Relaxed structures: Sn3Bi12S20Cl

A second Cl atom was put on S sites at different distances from the first, in Cl-doped SnBi4S7. All runs used one cell of 36 atoms, in which the atoms and the lattice relaxed.

Sn3Bi12S20Cl (P31m), relaxed in r2SCAN+rVV10:
{"group": "P31m", "cell": {"a": 7.036, "c": 21.88}, "sites": [["Bi", "3c", 0, 0.3332, 0.4172], ["Bi", "3c", 0, 0.3491, 0.1594], ["Bi", "3c", 0, 0.6662, 0.8355], ["Bi", "3c", 0, 0.6669, 0.5845], ["Cl", "1a", 0, 0, 0.2314], ["S", "1a", 0, 0, 0.5012], ["S", "1a", 0, 0, 0.773], ["S", "2b", "1/3", "2/3", 0.2249], ["S", "2b", "1/3", "2/3", 0.501], ["S", "2b", "1/3", "2/3", 0.7729], ["S", "3c", 0, 0.325, 0.924], ["S", "3c", 0, 0.3334, 0.649], ["S", "3c", 0, 0.6516, 0.0796], ["S", "3c", 0, 0.6655, 0.353], ["Sn", "1a", 0, 0, 0.9913], ["Sn", "2b", "1/3", "2/3", 0.9996]]}

Sn3Bi12S20Cl (P31m), relaxed in rVV10:
{"group": "P31m", "cell": {"a": 7.156, "c": 21.802}, "sites": [["Bi", "3c", 0, 0.3331, 0.4154], ["Bi", "3c", 0, 0.3512, 0.1626], ["Bi", "3c", 0, 0.6665, 0.8324], ["Bi", "3c", 0, 0.6669, 0.586], ["Cl", "1a", 0, 0, 0.2334], ["S", "1a", 0, 0, 0.501], ["S", "1a", 0, 0, 0.7684], ["S", "2b", "1/3", "2/3", 0.2299], ["S", "2b", "1/3", "2/3", 0.5009], ["S", "2b", "1/3", "2/3", 0.7687], ["S", "3c", 0, 0.3271, 0.9226], ["S", "3c", 0, 0.3336, 0.6517], ["S", "3c", 0, 0.6568, 0.0816], ["S", "3c", 0, 0.6656, 0.35], ["Sn", "1a", 0, 0, 0.993], ["Sn", "2b", "1/3", "2/3", 0.999]]}

Sn3Bi12S19Cl2 (Cm), close pair, relaxed in r2SCAN+rVV10:
{"group": "Cm", "cell": {"a": 7.165, "b": 12.146, "c": 21.782, "beta": 90.64}, "sites": [["Bi", "2a", 0.1642, 0.5, 0.1635], ["Bi", "2a", 0.1691, 0.5, 0.4106], ["Bi", "2a", 0.3149, 0, 0.5808], ["Bi", "2a", 0.3508, 0, 0.8419], ["Bi", "4b", 0.1646, 0.1676, 0.1641], ["Bi", "4b", 0.1694, 0.1668, 0.4145], ["Bi", "4b", 0.3254, 0.325, 0.842], ["Bi", "4b", 0.3411, 0.3243, 0.5796], ["Cl", "2a", 0.0067, 0, 0.7702], ["Cl", "2a", 0.1692, 0.5, 0.6511], ["S", "2a", 0.0117, 0, 0.5008], ["S", "2a", 0.1508, 0.5, 0.9221], ["S", "2a", 0.3248, 0, 0.0754], ["S", "2a", 0.3337, 0, 0.3512], ["S", "2a", 0.4982, 0.5, 0.2257], ["S", "4b", 0.001, 0.3322, 0.7765], ["S", "4b", 0.1682, 0.1675, 0.6454], ["S", "4b", 0.1753, 0.1735, 0.9206], ["S", "4b", 0.3326, 0.3347, 0.3509], ["S", "4b", 0.3357, 0.3384, 0.0763], ["S", "4b", 0.4952, 0.1718, 0.5014], ["S", "4b", 0.497, 0.1669, 0.2267], ["Sn", "2a", 0.4986, 0.5, 0.0084], ["Sn", "4b", 0.4982, 0.1667, 0.0012]]}

Sn3Bi12S19Cl2 (Cm), close pair, relaxed in rVV10:
{"group": "Cm", "cell": {"a": 7.238, "b": 12.426, "c": 21.7, "beta": 90.2}, "sites": [["Bi", "2a", 0.1656, 0.5, 0.1668], ["Bi", "2a", 0.1674, 0.5, 0.4098], ["Bi", "2a", 0.3135, 0, 0.5822], ["Bi", "2a", 0.3526, 0, 0.8386], ["Bi", "4b", 0.1662, 0.1672, 0.1673], ["Bi", "4b", 0.1685, 0.1669, 0.4128], ["Bi", "4b", 0.3244, 0.3239, 0.8384], ["Bi", "4b", 0.3411, 0.3237, 0.5817], ["Cl", "2a", 0.0033, 0, 0.768], ["Cl", "2a", 0.168, 0.5, 0.6523], ["S", "2a", 0.0085, 0, 0.5014], ["S", "2a", 0.1563, 0.5, 0.9192], ["S", "2a", 0.3269, 0, 0.0774], ["S", "2a", 0.3341, 0, 0.3481], ["S", "2a", 0.4994, 0.5, 0.2306], ["S", "4b", 0.0003, 0.3325, 0.7711], ["S", "4b", 0.1674, 0.1671, 0.6491], ["S", "4b", 0.1719, 0.1712, 0.9187], ["S", "4b", 0.3319, 0.3347, 0.3481], ["S", "4b", 0.3356, 0.3368, 0.0776], ["S", "4b", 0.4961, 0.1709, 0.5016], ["S", "4b", 0.499, 0.1665, 0.2311], ["Sn", "2a", 0.0005, 0, 0.0068], ["Sn", "4b", 0.4994, 0.1669, 0.0017]]}

Sn3Bi12S19Cl2 (Cm), middle pair, relaxed in r2SCAN+rVV10:
{"group": "Cm", "cell": {"a": 6.956, "b": 12.31, "c": 22.142, "beta": 90.79}, "sites": [["Bi", "2a", 0.1653, 0.5, 0.8307], ["Bi", "2a", 0.1692, 0.5, 0.5842], ["Bi", "2a", 0.3218, 0, 0.1666], ["Bi", "2a", 0.3348, 0, 0.4187], ["Bi", "4b", 0.1686, 0.1664, 0.584], ["Bi", "4b", 0.1697, 0.1659, 0.8331], ["Bi", "4b", 0.3318, 0.3174, 0.1616], ["Bi", "4b", 0.3347, 0.3332, 0.4187], ["Cl", "2a", 0.1463, 0.5, 0.0884], ["Cl", "2a", 0.499, 0.5, 0.2375], ["S", "2a", 0.0002, 0, 0.7711], ["S", "2a", 0.0017, 0, 0.5019], ["S", "2a", 0.1652, 0.5, 0.3549], ["S", "2a", 0.3144, 0, 0.9209], ["S", "2a", 0.3358, 0, 0.6477], ["S", "4b", 0.0017, 0.3335, 0.5013], ["S", "4b", 0.0042, 0.3364, 0.77], ["S", "4b", 0.1678, 0.1678, 0.3551], ["S", "4b", 0.1746, 0.1751, 0.0792], ["S", "4b", 0.3368, 0.3333, 0.6479], ["S", "4b", 0.3443, 0.3289, 0.9225], ["S", "4b", 0.4974, 0.1639, 0.2266], ["Sn", "2a", 0.0002, 0, 0.9882], ["Sn", "4b", 0.4914, 0.1722, 0.9946]]}

Sn3Bi12S19Cl2 (Cm), middle pair, relaxed in rVV10:
{"group": "Cm", "cell": {"a": 7.143, "b": 12.461, "c": 21.949, "beta": 90.25}, "sites": [["Bi", "2a", 0.1656, 0.5, 0.8287], ["Bi", "2a", 0.1678, 0.5, 0.5855], ["Bi", "2a", 0.3322, 0, 0.1679], ["Bi", "2a", 0.3342, 0, 0.4164], ["Bi", "4b", 0.1675, 0.1668, 0.8297], ["Bi", "4b", 0.1677, 0.1667, 0.5854], ["Bi", "4b", 0.33, 0.3169, 0.1653], ["Bi", "4b", 0.334, 0.3332, 0.4165], ["Cl", "2a", 0.0058, 0, 0.2359], ["Cl", "2a", 0.158, 0.5, 0.0847], ["S", "2a", 0.0013, 0, 0.5013], ["S", "2a", 0.1667, 0.5, 0.3511], ["S", "2a", 0.3269, 0, 0.9217], ["S", "2a", 0.3342, 0, 0.6505], ["S", "2a", 0.4994, 0.5, 0.7673], ["S", "4b", 0.0007, 0.3335, 0.501], ["S", "4b", 0.0014, 0.3343, 0.7662], ["S", "4b", 0.1672, 0.1674, 0.3517], ["S", "4b", 0.1708, 0.1706, 0.0839], ["S", "4b", 0.3349, 0.3334, 0.6507], ["S", "4b", 0.3364, 0.3333, 0.9225], ["S", "4b", 0.4977, 0.1656, 0.2321], ["Sn", "2a", 0.0084, 0, 0.991], ["Sn", "4b", 0.4914, 0.1733, 0.994]]}

Sn3Bi12S19Cl2 (P31m), far pair, relaxed in r2SCAN+rVV10:
{"group": "P31m", "cell": {"a": 7.075, "c": 21.869}, "sites": [["Bi", "3c", 0, 0.3485, 0.4137], ["Bi", "3c", 0, 0.3502, 0.1578], ["Bi", "3c", 0, 0.6511, 0.5883], ["Bi", "3c", 0, 0.6653, 0.8367], ["Cl", "1a", 0, 0, 0.2301], ["Cl", "1a", 0, 0, 0.5012], ["S", "1a", 0, 0, 0.7749], ["S", "2b", "1/3", "2/3", 0.2234], ["S", "2b", "1/3", "2/3", 0.5009], ["S", "2b", "1/3", "2/3", 0.7743], ["S", "3c", 0, 0.3246, 0.9246], ["S", "3c", 0, 0.3342, 0.6509], ["S", "3c", 0, 0.6521, 0.0791], ["S", "3c", 0, 0.6645, 0.3512], ["Sn", "1a", 0, 0, 0.992], ["Sn", "2b", "1/3", "2/3", 0.9988]]}

Sn3Bi12S19Cl2 (P31m), far pair, relaxed in rVV10:
{"group": "P31m", "cell": {"a": 7.196, "c": 21.79}, "sites": [["Bi", "3c", 0, 0.3475, 0.4122], ["Bi", "3c", 0, 0.3522, 0.1613], ["Bi", "3c", 0, 0.6524, 0.5893], ["Bi", "3c", 0, 0.6657, 0.8336], ["Cl", "1a", 0, 0, 0.2322], ["Cl", "1a", 0, 0, 0.5008], ["S", "1a", 0, 0, 0.7702], ["S", "2b", "1/3", "2/3", 0.2287], ["S", "2b", "1/3", "2/3", 0.5008], ["S", "2b", "1/3", "2/3", 0.7699], ["S", "3c", 0, 0.327, 0.9231], ["S", "3c", 0, 0.334, 0.6531], ["S", "3c", 0, 0.6572, 0.0813], ["S", "3c", 0, 0.665, 0.3486], ["Sn", "1a", 0, 0, 0.9935], ["Sn", "2b", "1/3", "2/3", 0.9985]]}
